Relaxed structures from a DFT study of the gas-phase addition RuO4 + SiH2Cl2 → RuO3(SiH2ClO)Cl

They can include metastable forms and fragments. Learned potentials proposed many of the starting structures.

A free molecule (2 Cl, 2 H, 4 O, 1 Ru and 1 Si atoms, singlet), relaxed in ωB97X-D3(BJ):
10
pbc="F F F"
Ru 0.873 0.472 -0.899
Cl 1.319 1.317 -3.052
O 1.062 -1.052 -1.488
O 2.187 1.312 -0.374
O -0.626 1.166 -1.017
O 0.513 -0.109 0.902
Si -0.963 -0.554 1.448
H -0.891 -0.787 2.902
H -1.922 0.511 1.061
Cl -1.55 -2.278 0.517

The products' complex (2 Cl, 2 H, 4 O, 1 Ru and 1 Si atoms, singlet), relaxed in ωB97X-D3(BJ):
10
pbc="F F F"
Ru 0.977 -0.335 -1.136
O 0.046 0.793 0.048
O 0.136 -0.526 -2.501
O 1.992 1.1 -1.287
O 2.429 -1.335 -1.156
Cl 0.258 -2.02 0.246
Si -1.134 0.457 1.167
H -0.571 -0.093 2.412
H -2.233 -0.343 0.597
Cl -1.901 2.303 1.609
